Relaxed structures from a DFT study of interstitial H near the interface of monoclinic ZrO2(001) on amorphous SiO2

They can include metastable forms and reference structures, such as a clean host or a free molecule. Learned potentials proposed many of the starting structures, and made any amorphous part.

A periodic cell (HO178Si39Zr50, charge -1), relaxed in r2SCAN:
268
Lattice="11.5549 0 0 0.1303 11.6515 0 0 0 26.6745" pbc="T T T"
O 10.627 1.867 0.102
O 0.57 4.139 0.053
O 2.929 8.729 0.095
O 8.046 8.931 0.111
O 3.502 11.431 0.069
O 1.2 6.833 0.197
O 6.22 4.215 0.322
O 2.817 2.301 0.514
O 0.625 9.402 0.483
O 7.533 0.284 0.62
O 9.77 5.366 0.554
Zr 5.763 11.498 0.645
O 5.502 7.078 0.784
Zr 3.569 6.839 0.985
Zr 10.112 9.098 0.975
Zr 0.825 2.267 1.236
Zr 7.845 4.54 1.231
Zr 9.222 0.806 1.393
Zr 4.784 3.224 1.401
Zr 2.451 10.197 1.546
Zr 0.166 5.653 1.585
Zr 6.894 8.064 1.667
O 1.22 0.331 1.79
O 8.4 2.728 1.815
O 3.667 4.936 1.775
O 5.93 9.824 1.895
O 10.768 7.443 2.034
O 5.527 1.476 2.393
O 10.222 10.797 2.413
O 7.823 6.227 2.473
O 0.933 3.829 2.56
O 3.33 8.455 2.587
O 8.711 8.743 2.737
O 10.925 1.771 2.762
O 6.369 4.057 2.849
O 1.75 6.34 2.825
O 3.909 11.065 2.797
O 3.56 2.877 3.249
O 10.429 5.176 3.248
O 8.208 0.573 3.292
O 1.26 9.824 3.275
O 5.947 7.653 3.512
Zr 0.23 0.016 3.683
Zr 7.213 2.322 3.715
Zr 2.66 4.663 3.735
Zr 9.591 7.043 3.737
Zr 4.896 9.44 3.771
Zr 4.022 1.073 4.042
Zr 1.803 8.021 4.144
Zr 8.755 10.404 4.104
Zr 10.956 3.4 4.172
Zr 6.388 5.748 4.185
O 1.967 0.786 4.444
O 8.945 3.059 4.543
O 4.38 5.426 4.512
O 6.732 10.112 4.491
O 11.342 7.603 4.61
O 5.913 1.338 5.067
O 1.317 3.674 5.134
O 8.29 5.987 5.146
O 10.636 10.651 5.07
O 3.681 8.327 5.189
O 11.258 1.486 5.379
O 6.676 3.815 5.429
O 9.05 8.457 5.413
O 4.436 10.816 5.386
O 2.104 6.127 5.453
O 3.625 2.087 5.934
O 1.38 9.074 5.941
O 8.354 11.423 5.948
O 10.584 4.441 5.993
O 6.012 6.662 6.088
Zr 1.613 1.749 6.336
Zr 6.349 11.049 6.344
Zr 8.556 4.088 6.399
Zr 3.971 6.406 6.429
Zr 10.953 8.684 6.394
Zr 9.987 0.423 6.742
Zr 5.365 2.772 6.751
Zr 0.785 5.106 6.825
Zr 7.772 7.406 6.825
Zr 3.142 9.734 6.782
O 2.184 11.546 7.097
O 9.069 2.267 7.197
O 4.424 4.578 7.201
O 6.797 9.202 7.155
O 11.433 6.918 7.298
O 6.251 1.063 7.701
O 10.962 10.369 7.683
O 1.658 3.389 7.76
O 8.639 5.706 7.819
O 4.033 8.027 7.814
O 0.112 1.29 8.008
O 4.836 10.596 7.987
O 7.084 3.646 8.054
O 2.477 5.957 8.1
O 9.44 8.25 8.092
O 2.006 9.364 8.546
O 8.87 0.075 8.556
O 4.293 2.444 8.586
O 11.225 4.738 8.678
O 6.707 7.083 8.741
Zr 1.1 11.2 8.948
Zr 7.976 1.887 8.973
Zr 3.347 4.24 9.046
Zr 5.714 8.877 9.012
Zr 10.312 6.567 9.148
Zr 4.73 0.603 9.338
Zr 0.154 2.918 9.434
Zr 9.447 9.917 9.403
Zr 7.154 5.248 9.497
Zr 2.511 7.617 9.511
O 2.725 0.228 9.742
O 7.454 9.59 9.799
O 5.141 4.91 9.943
O 9.714 2.421 9.963
O 0.536 7.146 9.995
O 6.624 0.844 10.311
O 11.329 10.211 10.256
O 2.024 3.195 10.37
O 9.017 5.419 10.475
O 4.442 7.797 10.457
O 0.464 0.989 10.622
O 7.396 3.308 10.609
O 5.184 10.304 10.587
O 2.86 5.631 10.708
O 9.77 7.969 10.807
O 4.338 1.631 11.134
O 2.112 8.93 11.167
O 9.02 11.057 11.191
O 11.329 3.899 11.333
Zr 2.318 1.208 11.623
O 6.747 6.168 11.611
Zr 9.275 3.641 11.687
Zr 4.74 5.949 11.727
Zr 7.107 10.539 11.692
Zr 0.108 8.32 11.793
Zr 6.163 2.209 11.866
Zr 10.809 11.641 11.91
Zr 3.869 9.537 11.975
Zr 1.56 4.624 12.114
O 3.046 11.23 12.429
Zr 8.475 7.084 12.48
O 7.586 8.828 12.458
O 5.019 3.858 12.586
O 1.477 6.935 12.636
O 11.034 9.912 12.759
O 9.681 1.663 12.92
O 2.558 2.904 12.945
O 7.25 0.681 12.955
O 7.649 3.091 13.139
O 4.013 7.775 13.089
O 0.682 0.62 13.23
O 9.432 4.963 13.184
O 5.482 10.596 13.168
O 10.569 7.109 13.272
O 3.298 5.447 13.363
Si 4.02 3.089 13.646
O 4.774 1.575 13.694
O 0.472 4.829 13.73
Si 2.721 6.939 13.669
Si 8.275 1.716 13.75
Si 10.666 5.622 14.031
Si 5.032 0.027 14.334
O 1.569 9.863 14.316
O 8.161 6.988 14.461
Si 0.818 11.339 14.546
O 3.938 3.558 15.139
O 2.277 7.453 15.14
O 10.858 11.079 15.114
O 3.925 11.111 15.163
O 8.194 1.675 15.367
O 6.16 0.202 15.455
O 10.484 5.41 15.624
Si 1.591 8.851 15.608
O 9.028 9.178 15.64
O 1.504 0.355 15.786
Si 8.313 7.724 15.882
O 11.597 8.712 16.034
Si 10.419 9.849 16.096
Si 6.893 1.33 16.344
Si 2.901 11.183 16.403
O 5.962 2.657 16.544
O 6.85 7.872 16.519
Si 4.581 3.526 16.619
O 2.448 9.645 16.739
O 4.791 5.09 16.964
O 9.155 6.966 17.069
Si 10.361 5.894 17.166
O 3.426 2.907 17.541
O 0.196 6.582 17.623
O 10.313 10.423 17.578
O 3.368 0.296 17.669
O 4.627 7.687 17.712
O 7.264 0.67 17.756
Si 6.12 8.339 17.874
O 6.326 9.926 17.941
Si 4.229 6.145 18.064
O 10.102 4.735 18.304
O 2.643 6.021 18.252
Si 2.909 1.669 18.448
O 1.296 1.633 18.597
Si 7.031 11.111 18.821
Si 1.21 6.414 18.869
Si 10.089 10.663 19.156
O 6.696 7.722 19.274
O 4.985 5.723 19.424
O 8.489 10.668 19.43
O 10.663 0.403 19.552
H 5.752 2.019 19.613
O 1.315 7.788 19.687
Si 10.793 4.405 19.775
O 0.631 5.241 19.821
Si 0.305 1.442 19.88
O 3.551 1.753 19.881
O 10.846 9.48 19.974
O 5.963 11.402 19.973
O 11.105 2.861 20.059
Si 6.198 6.474 20.172
O 7.442 5.488 20.404
Si 4.951 1.064 20.528
Si 0.755 9.035 20.533
O 1.854 10.218 20.45
O 9.854 4.871 21.013
O 1.144 0.961 21.19
O 3.759 0.034 21.492
Si 2.329 11.372 21.542
Si 8.376 4.988 21.625
O 5.577 6.877 21.625
O 5.713 1.649 21.887
O 5.323 4.249 22.104
O 0.586 8.601 22.096
O 7.806 3.556 22.183
Si 6.292 2.995 22.489
Si 5.119 5.742 22.686
O 8.346 6.142 22.801
O 1.813 10.727 23.011
O 3.612 5.858 23.199
Si 0.846 9.479 23.429
O 6.045 5.905 24.012
O 10.973 9.951 24.033
O 6.189 2.66 24.095
Si 7.47 6.623 24.089
O 7.261 8.208 24.32
O 10.231 0.729 24.402
O 1.727 4.761 24.424
O 11.371 3.018 24.474
O 8.435 10.469 24.542
Si 3.249 5.217 24.644
O 1.412 8.521 24.625
O 3.615 1.475 24.655
O 10.796 5.53 24.821
Si 9.955 10.87 24.853
Si 4.876 2.492 24.989
O 4.14 3.927 25.081
Si 0.353 4.404 25.118
Si 11.224 1.635 25.251
Si 7.413 9.479 25.327
O 8.228 6.063 25.425
O 1.171 1.081 25.699
O 3.476 6.277 25.794
Si 9.787 6.261 25.846
O 6.076 10.272 25.752
Si 2.806 1.112 26.011
O 10.234 7.776 26.063
Si 1.434 8.313 26.219
O 5.284 1.861 26.455
O 10.085 10.872 26.481

A periodic cell (HO178Si39Zr50, charge -1), relaxed in r2SCAN:
268
Lattice="11.5549 0 0 0.1303 11.6515 0 0 0 26.6745" pbc="T T T"
O 0.603 4.117 0.039
O 2.921 8.708 0.021
O 10.66 1.834 0.091
O 8.062 8.949 0.114
O 3.515 11.426 0.082
O 1.246 6.796 0.198
O 6.245 4.223 0.313
O 2.863 2.307 0.486
O 9.78 5.343 0.509
O 0.632 9.381 0.489
O 7.548 0.257 0.649
O 5.535 7.11 0.701
Zr 5.761 11.52 0.697
Zr 3.611 6.819 0.872
Zr 10.113 9.083 0.978
Zr 0.859 2.246 1.221
Zr 7.875 4.529 1.223
Zr 4.797 3.223 1.344
Zr 9.239 0.793 1.393
Zr 2.464 10.173 1.517
Zr 0.171 5.625 1.572
Zr 6.906 8.055 1.656
O 1.242 0.314 1.783
O 8.418 2.715 1.815
O 3.69 4.953 1.755
O 5.96 9.812 1.921
O 10.775 7.42 2.031
O 5.535 1.482 2.373
O 10.234 10.783 2.417
O 0.937 3.811 2.545
O 7.832 6.22 2.455
O 3.331 8.438 2.545
O 8.724 8.728 2.741
O 10.943 1.753 2.753
O 6.383 4.048 2.84
O 1.718 6.31 2.847
O 3.929 11.057 2.777
O 3.554 2.865 3.209
O 10.415 5.149 3.223
O 8.217 0.563 3.298
O 1.275 9.812 3.264
O 5.931 7.624 3.481
Zr 7.221 2.317 3.707
Zr 2.67 4.654 3.716
Zr 9.601 7.025 3.73
Zr 0.369 11.65 3.673
Zr 4.898 9.424 3.755
Zr 4.02 1.073 4.022
Zr 1.805 8.005 4.123
Zr 8.757 10.394 4.104
Zr 10.963 3.385 4.157
Zr 6.388 5.735 4.169
O 1.973 0.776 4.44
O 8.95 3.046 4.543
O 4.384 5.4 4.518
O 6.734 10.082 4.503
O 11.343 7.591 4.612
O 5.909 1.329 5.052
O 1.318 3.669 5.119
O 8.286 5.978 5.133
O 10.637 10.643 5.07
O 3.675 8.315 5.171
O 11.262 1.477 5.377
O 6.679 3.804 5.426
O 9.054 8.446 5.418
O 4.433 10.805 5.376
O 2.11 6.12 5.459
O 3.624 2.096 5.914
O 1.379 9.07 5.929
O 8.352 11.419 5.948
O 10.585 4.444 5.978
O 6.011 6.669 6.072
Zr 1.614 1.746 6.328
Zr 6.343 11.043 6.336
Zr 8.559 4.085 6.39
Zr 3.972 6.402 6.424
Zr 10.956 8.68 6.392
Zr 9.984 0.419 6.737
Zr 5.36 2.772 6.741
Zr 0.783 5.105 6.813
Zr 7.766 7.406 6.816
Zr 3.135 9.73 6.767
O 2.18 11.544 7.096
O 9.071 2.266 7.201
O 4.432 4.582 7.211
O 6.798 9.205 7.166
O 11.434 6.918 7.304
O 6.245 1.066 7.697
O 1.651 3.39 7.749
O 10.957 10.368 7.686
O 8.629 5.711 7.806
O 4.027 8.03 7.806
O 0.108 1.287 8.01
O 4.83 10.598 7.984
O 7.081 3.647 8.05
O 2.474 5.955 8.107
O 9.437 8.249 8.104
O 1.994 9.361 8.542
O 8.861 0.072 8.557
O 4.278 2.441 8.573
O 11.211 4.735 8.668
O 6.691 7.082 8.737
Zr 1.09 11.196 8.947
Zr 7.968 1.886 8.968
Zr 3.34 4.242 9.047
Zr 5.706 8.88 9.009
Zr 10.303 6.565 9.148
Zr 4.722 0.606 9.331
Zr 0.141 2.92 9.422
Zr 9.436 9.919 9.408
Zr 7.139 5.249 9.483
Zr 2.495 7.62 9.509
O 2.716 0.229 9.739
O 7.446 9.588 9.814
O 9.703 2.418 9.968
O 5.128 4.909 9.959
O 0.523 7.142 10.01
O 6.611 0.849 10.316
O 11.315 10.208 10.268
O 2.004 3.204 10.359
O 9 5.405 10.446
O 4.426 7.803 10.457
O 0.451 0.987 10.625
O 7.38 3.312 10.603
O 5.173 10.311 10.587
O 2.845 5.639 10.722
O 9.754 7.96 10.832
O 4.324 1.653 11.124
O 2.096 8.935 11.17
O 9.011 11.067 11.203
O 11.312 3.913 11.327
Zr 2.306 1.216 11.61
O 6.734 6.184 11.624
Zr 9.257 3.654 11.671
Zr 4.724 5.964 11.735
Zr 7.096 10.555 11.694
Zr 11.637 8.33 11.805
Zr 10.67 -0.001 11.923
Zr 6.145 2.227 11.862
Zr 3.851 9.547 11.969
Zr 1.533 4.643 12.111
O 3.031 11.241 12.429
Zr 8.438 7.103 12.52
O 7.568 8.851 12.483
O 5 3.88 12.611
O 1.449 6.958 12.663
O 11.038 9.93 12.785
O 9.667 1.67 12.938
O 2.531 2.92 12.918
O 7.229 0.702 12.969
O 7.636 3.112 13.132
O 3.993 7.793 13.095
O 0.676 0.65 13.246
O 9.4 4.995 13.161
O 5.475 10.617 13.173
O 10.533 7.135 13.322
O 3.273 5.467 13.384
Si 3.982 3.099 13.637
O 4.758 1.598 13.681
O 0.441 4.843 13.732
Si 2.701 6.963 13.687
Si 8.256 1.742 13.755
Si 10.63 5.626 14.033
Si 5.028 0.058 14.326
O 1.561 9.911 14.361
O 8.077 6.996 14.504
Si 0.823 11.392 14.574
O 3.807 3.499 15.147
O 2.273 7.502 15.16
O 3.918 11.149 15.153
O 10.874 11.142 15.17
O 8.159 1.727 15.379
O 6.126 0.263 15.478
O 9.108 9.181 15.5
O 10.4 5.364 15.614
Si 1.611 8.905 15.653
O 1.516 0.414 15.813
Si 8.339 7.789 15.879
Si 10.416 9.887 16.104
O 11.637 8.797 16.156
Si 6.838 1.425 16.338
Si 2.92 11.239 16.406
O 5.925 2.772 16.503
Si 4.526 3.615 16.581
O 6.947 8.134 16.598
O 4.685 5.205 16.808
O 2.493 9.701 16.768
Si 10.364 5.896 17.144
O 9.214 7.036 17.05
O 0.284 6.47 17.507
O 3.461 3.015 17.625
O 10.096 10.415 17.578
O 3.408 0.374 17.656
O 4.701 7.771 17.731
O 7.128 0.83 17.805
Si 4.309 6.218 18.027
Si 6.164 8.465 17.96
O 6.202 10.064 18.159
O 10.07 4.803 18.335
O 2.742 6.153 18.366
Si 2.993 1.726 18.477
O 1.396 1.693 18.718
Si 1.223 6.387 18.824
Si 6.941 11.306 18.914
O 5.231 5.67 19.229
Si 9.975 10.717 19.154
O 6.776 7.788 19.306
O 10.7 0.397 19.457
O 8.4 10.884 19.508
O 1.076 7.762 19.64
O 0.705 5.159 19.736
O 3.807 1.782 19.838
Si 10.796 4.451 19.787
Si 0.265 1.482 19.873
O 11.025 2.872 20.025
O 10.615 9.481 19.994
O 5.81 0.115 20.082
Si 6.325 6.459 20.127
O 7.609 5.553 20.424
O 1.579 10.172 20.448
Si 0.504 8.961 20.528
Si 4.612 0.866 20.913
O 9.988 5.003 21.069
O 1.034 0.971 21.227
H 7.355 2.024 21.463
O 5.556 6.805 21.514
O 3.61 11.472 21.488
Si 2.018 11.265 21.573
Si 8.512 5.169 21.736
O 5.558 4.173 21.969
O 5.17 1.753 22.08
O 0.389 8.503 22.087
Si 6.526 2.853 22.374
O 7.96 3.919 22.554
Si 5.242 5.615 22.583
O 8.478 6.494 22.737
O 1.562 10.646 23.026
O 3.719 5.673 23.102
Si 0.642 9.353 23.441
O 6.143 5.935 23.899
O 6.349 2.501 24.03
Si 7.522 6.729 24.031
O 10.779 9.82 24.044
O 7.212 8.285 24.347
O 10.311 0.672 24.382
O 1.806 4.654 24.404
O 11.381 3.002 24.466
O 3.684 1.397 24.628
Si 3.349 5.095 24.564
O 1.302 8.445 24.613
O 8.35 10.583 24.598
O 10.885 5.54 24.809
Si 5.004 2.388 24.882
Si 9.9 10.871 24.872
O 4.27 3.833 25.001
Si 0.41 4.377 25.098
Si 11.263 1.615 25.241
O 8.282 6.119 25.349
Si 7.374 9.53 25.364
O 1.221 1.09 25.686
O 3.536 6.177 25.714
Si 9.828 6.253 25.804
O 6.027 10.283 25.809
Si 2.863 1.109 25.991
O 10.286 7.759 26.081
Si 1.405 8.279 26.214
O 5.338 1.831 26.418
O 10.089 10.864 26.491

A periodic cell (HO178Si39Zr50, charge +1), relaxed in r2SCAN:
268
Lattice="11.5549 0 0 0.1303 11.6515 0 0 0 26.6745" pbc="T T T"
O 0.534 4.115 0.045
O 10.586 1.842 0.101
O 2.889 8.699 0.083
O 8.001 8.901 0.094
O 3.469 11.407 0.055
O 1.17 6.795 0.184
O 6.218 4.192 0.298
O 2.775 2.293 0.466
O 9.728 5.352 0.524
O 0.586 9.383 0.488
O 7.49 0.268 0.612
Zr 5.717 11.484 0.704
O 5.463 7.067 0.77
Zr 3.536 6.82 0.998
Zr 10.075 9.074 0.985
Zr 0.788 2.249 1.244
Zr 7.83 4.514 1.244
Zr 9.179 0.781 1.403
Zr 4.777 3.215 1.399
Zr 2.425 10.175 1.55
Zr 0.135 5.628 1.589
Zr 6.866 8.026 1.673
O 1.207 0.32 1.782
O 8.381 2.704 1.82
O 3.659 4.914 1.765
O 5.928 9.8 1.898
O 10.739 7.418 2.02
O 5.502 1.455 2.359
O 10.195 10.773 2.403
O 7.796 6.202 2.473
O 0.908 3.809 2.555
O 3.311 8.437 2.577
O 8.687 8.718 2.73
O 10.899 1.748 2.76
O 6.34 4.03 2.837
O 1.737 6.318 2.805
O 3.91 11.05 2.763
O 3.539 2.857 3.227
O 10.397 5.154 3.232
O 8.176 0.55 3.287
O 1.244 9.81 3.267
O 5.918 7.631 3.505
Zr 0.212 0.001 3.685
Zr 7.203 2.309 3.724
Zr 2.643 4.644 3.734
Zr 9.573 7.025 3.742
Zr 4.881 9.424 3.773
Zr 3.997 1.058 4.038
Zr 1.786 8.002 4.146
Zr 8.734 10.382 4.11
Zr 10.938 3.382 4.177
Zr 6.367 5.728 4.191
O 1.951 0.765 4.439
O 8.927 3.041 4.543
O 4.361 5.404 4.509
O 6.714 10.089 4.493
O 11.325 7.588 4.601
O 5.891 1.328 5.052
O 1.302 3.664 5.126
O 8.274 5.978 5.142
O 10.619 10.642 5.065
O 3.664 8.316 5.182
O 11.246 1.477 5.374
O 6.662 3.806 5.421
O 2.088 6.121 5.442
O 9.036 8.45 5.407
O 4.417 10.809 5.372
O 3.608 2.085 5.918
O 1.365 9.069 5.929
O 8.338 11.418 5.941
O 10.568 4.439 5.982
O 5.996 6.657 6.08
Zr 1.6 1.744 6.336
Zr 6.332 11.046 6.34
Zr 8.541 4.086 6.401
Zr 3.955 6.403 6.427
Zr 10.94 8.683 6.392
Zr 9.971 0.418 6.74
Zr 5.346 2.769 6.746
Zr 0.769 5.103 6.82
Zr 7.755 7.405 6.824
Zr 3.127 9.729 6.777
O 2.175 11.544 7.096
O 9.062 2.266 7.195
O 4.413 4.576 7.197
O 6.787 9.204 7.155
O 11.425 6.918 7.294
O 6.239 1.064 7.695
O 10.951 10.367 7.682
O 1.644 3.388 7.753
O 8.626 5.706 7.816
O 4.021 8.027 7.809
O 0.103 1.287 8.005
O 7.072 3.647 8.047
O 4.824 10.597 7.981
O 2.466 5.957 8.093
O 9.431 8.25 8.089
O 1.989 9.361 8.537
O 8.859 0.076 8.554
O 4.276 2.442 8.576
O 11.209 4.74 8.668
O 6.693 7.087 8.733
Zr 1.093 11.2 8.945
Zr 7.971 1.891 8.967
Zr 3.34 4.243 9.041
Zr 5.706 8.883 9.008
Zr 10.308 6.571 9.141
Zr 4.726 0.605 9.333
Zr 0.146 2.921 9.423
Zr 9.44 9.919 9.4
Zr 7.142 5.254 9.486
Zr 2.502 7.62 9.503
O 2.723 0.222 9.745
O 7.449 9.591 9.803
O 5.131 4.919 9.94
O 9.708 2.43 9.962
O 0.528 7.15 9.998
O 6.621 0.852 10.311
O 11.321 10.211 10.261
O 2.013 3.204 10.363
O 9.006 5.437 10.474
O 4.432 7.807 10.453
O 0.46 0.993 10.617
O 7.392 3.322 10.599
O 5.183 10.316 10.586
O 2.849 5.644 10.707
O 9.761 7.98 10.811
O 4.335 1.652 11.127
O 2.106 8.95 11.158
O 9.021 11.066 11.195
O 11.322 3.923 11.323
Zr 2.316 1.22 11.607
O 6.74 6.188 11.604
Zr 9.274 3.665 11.671
Zr 4.735 5.976 11.715
Zr 7.109 10.547 11.688
Zr 6.162 2.227 11.85
Zr 0.103 8.342 11.785
Zr 10.81 11.65 11.906
Zr 3.857 9.558 11.963
Zr 1.55 4.645 12.1
O 3.055 11.256 12.446
Zr 8.473 7.098 12.455
O 7.591 8.841 12.468
O 5.019 3.882 12.582
O 1.47 6.969 12.648
O 11.063 9.937 12.781
O 9.688 1.675 12.916
O 2.546 2.923 12.927
O 7.245 0.696 12.968
O 7.649 3.11 13.13
O 4.009 7.807 13.092
O 0.689 0.665 13.234
O 9.426 4.984 13.182
O 5.497 10.611 13.176
O 10.563 7.134 13.273
O 3.296 5.473 13.368
Si 4.007 3.108 13.611
O 4.775 1.602 13.686
Si 8.281 1.738 13.728
O 0.47 4.849 13.729
Si 2.721 6.967 13.669
Si 10.664 5.643 14.015
Si 5.042 0.06 14.312
O 1.589 9.926 14.349
O 8.164 7.01 14.466
Si 0.832 11.399 14.549
O 3.894 3.54 15.124
O 10.877 11.139 15.136
O 2.291 7.499 15.15
O 3.943 11.139 15.158
O 8.207 1.714 15.36
O 6.132 0.273 15.483
O 10.485 5.435 15.619
Si 1.612 8.897 15.618
O 9.051 9.22 15.643
O 1.52 0.416 15.809
Si 8.338 7.76 15.862
O 11.622 8.768 16.073
Si 10.44 9.894 16.087
Si 6.89 1.423 16.301
Si 2.917 11.221 16.379
O 5.998 2.776 16.533
Si 4.61 3.635 16.545
O 6.881 7.955 16.524
O 4.769 5.215 16.831
O 2.467 9.696 16.765
Si 10.37 5.933 17.144
O 9.163 7.005 17.073
O 3.427 0.347 17.648
O 3.527 3.03 17.584
O 0.208 6.617 17.61
O 10.295 10.482 17.578
O 4.647 7.775 17.727
O 7.207 0.807 17.777
Si 6.153 8.387 17.873
Si 4.245 6.218 17.994
O 6.356 9.987 17.999
O 10.123 4.78 18.309
O 2.672 6.091 18.255
Si 3.08 1.737 18.406
O 1.522 1.742 18.785
Si 1.227 6.475 18.845
Si 7.109 11.184 18.762
Si 10.155 10.75 19.142
O 5.057 5.708 19.301
O 6.717 7.77 19.281
O 10.807 0.459 19.532
O 8.545 10.857 19.458
O 4.031 1.788 19.732
O 1.325 7.861 19.656
Si 10.825 4.476 19.766
O 0.657 5.314 19.826
Si 0.388 1.534 19.927
O 10.849 9.557 19.994
O 6.055 11.521 19.991
O 11.157 2.927 20.066
Si 6.199 6.491 20.118
O 7.436 5.503 20.404
Si 0.742 9.057 20.543
O 1.843 10.271 20.507
Si 4.782 0.758 20.668
O 9.871 4.908 21.011
O 1.192 1.05 21.28
H 6.833 1.264 21.361
O 6.012 1.772 21.482
O 5.495 6.872 21.542
O 3.694 0.044 21.616
Si 8.413 5.112 21.625
Si 2.186 11.367 21.66
O 5.215 4.233 22.022
O 0.579 8.606 22.092
O 7.8 3.68 22.248
Si 6.299 3.169 22.508
Si 5.054 5.766 22.632
O 8.372 6.283 22.753
O 1.74 10.721 23.088
O 3.573 5.887 23.184
Si 0.762 9.433 23.472
O 6.032 2.446 23.909
O 6.089 5.826 23.874
O 10.881 9.922 23.999
Si 7.454 6.664 24.06
O 7.135 8.218 24.315
O 10.175 0.704 24.392
O 1.705 4.705 24.402
O 11.335 2.984 24.468
O 8.364 10.453 24.525
O 3.528 1.433 24.624
Si 3.213 5.2 24.627
O 1.35 8.485 24.636
O 10.78 5.509 24.8
O 4.167 3.912 24.924
Si 9.884 10.849 24.856
Si 4.786 2.434 24.961
Si 0.324 4.372 25.114
Si 11.174 1.604 25.257
Si 7.339 9.48 25.347
O 8.217 6.07 25.359
O 1.115 1.018 25.672
O 3.463 6.22 25.793
Si 9.771 6.252 25.825
O 6.013 10.284 25.756
Si 2.738 1.072 26.011
O 10.214 7.767 26.041
Si 1.387 8.284 26.241
O 5.254 1.856 26.401
O 10.038 10.841 26.47
